Relaxed point defects in ZrTi4N6 (Cmcm)

Each is one defect in a periodic cell, named by the atoms that it adds and removes. Nearby atoms may have rearranged, and its site needn't be the most stable one. Unless it was free, the lattice is the bulk crystal's, which may come from another functional.

One interstitial Si atom (N60SiTi40Zr10), relaxed in r2SCAN with the lattice free:
111
Lattice="0 0 -15.2557 7.4565 -4.9217 15.2557 -7.4565 -4.9217 15.2557" pbc="T T T"
N -0.006 -0.01 -15.215
Ti 0.001 -0.984 -9.65
N -0.006 -0.01 -7.681
Ti -1.521 -1.371 -6.963
Ti 1.493 -1.31 -6.97
N -2.973 -2.649 -6.361
N 0.002 -2.634 -6.321
N 2.983 -2.634 -6.321
N -4.595 -3.085 -3.82
N -1.538 -3.095 -3.82
N 1.493 -3.11 -3.82
N 4.523 -3.095 -3.82
Zr -0.071 -1.605 -3.82
Ti -1.481 -3.947 -2.012
Ti 1.493 -3.889 -1.978
Ti 4.467 -3.947 -2.012
Ti -4.355 -3.98 -1.777
N -2.973 -2.649 -1.278
N 0.002 -2.634 -1.318
N 2.983 -2.634 -1.318
Ti -1.521 -1.371 -0.676
Ti 1.493 -1.31 -0.669
N -4.465 -4.932 0.041
N -1.483 -4.923 0.015
N 1.493 -4.914 0.005
N 4.468 -4.923 0.015
Ti -2.971 -3.6 0.712
Ti 0.008 -3.589 0.704
Ti 2.977 -3.589 0.704
N -1.485 -2.265 1.307
N 1.493 -2.269 1.294
Ti 0.001 -0.984 2.011
N -5.964 -4.528 2.492
N -2.969 -4.523 2.492
N 0.002 -4.513 2.475
N 2.983 -4.513 2.475
N 5.954 -4.523 2.492
Zr -4.469 -3.445 3.808
Zr -1.482 -3.425 3.808
Zr 1.493 -3.403 3.808
Zr 4.468 -3.425 3.808
N 0.002 -1.841 3.808
N -5.964 -4.528 5.124
N -2.969 -4.523 5.125
N 0.002 -4.513 5.142
N 2.983 -4.513 5.142
N 5.954 -4.523 5.125
Ti -4.472 -5.906 5.605
Ti -1.491 -5.923 5.574
Ti 1.493 -5.916 5.565
Ti 4.477 -5.923 5.574
N -1.485 -2.265 6.309
N 1.493 -2.269 6.322
Ti -2.971 -3.6 6.905
Ti 0.008 -3.589 6.912
Ti 2.977 -3.589 6.912
N -4.465 -4.932 7.575
N -1.483 -4.923 7.601
N 1.493 -4.914 7.612
N 4.468 -4.923 7.601
Ti -2.95 -6.293 8.292
Ti 0.018 -6.243 8.283
Ti 2.968 -6.243 8.283
N 1.493 -7.603 8.823
N -1.498 -7.571 8.895
Ti -4.355 -3.98 9.393
Ti -1.481 -3.947 9.628
Ti 1.493 -3.889 9.594
Ti 4.467 -3.947 9.628
N -2.967 -5.336 10.101
N -0.007 -5.316 10.085
N 2.992 -5.316 10.085
N 5.952 -5.336 10.101
N -5.964 -5.258 10.158
N 0.124 -8.007 11.436
Zr -4.401 -6.527 11.436
Zr -1.461 -6.405 11.436
Zr 4.447 -6.405 11.436
Zr 1.493 -6.189 11.436
Si -5.964 -4.078 11.436
N -5.964 -5.258 12.714
N -2.967 -5.336 12.771
N -0.007 -5.317 12.787
N 2.992 -5.316 12.787
N 5.952 -5.336 12.771
Ti -0.116 -8.901 13.479
N -1.498 -7.571 13.977
N 1.493 -7.603 14.049
Ti -2.95 -6.293 14.58
Ti 0.018 -6.243 14.589
Ti 2.968 -6.243 14.589
Ti -1.5 -8.522 15.967
Ti 1.493 -8.478 15.984
N -2.987 -7.187 16.563
N -0.004 -7.188 16.58
N 2.989 -7.188 16.58
Ti -4.472 -5.906 17.267
Ti -1.491 -5.923 17.298
Ti 1.493 -5.916 17.307
Ti 4.477 -5.923 17.298
Zr -0.003 -8.367 19.064
N -4.473 -6.763 19.064
N -1.49 -6.767 19.064
N 1.493 -6.766 19.064
N 4.476 -6.767 19.064
N -0.004 -7.188 21.548
N 2.989 -7.188 21.548
N -2.987 -7.187 21.565
Ti 1.493 -8.478 22.144
Ti -1.5 -8.522 22.16
Ti -0.116 -8.901 24.649
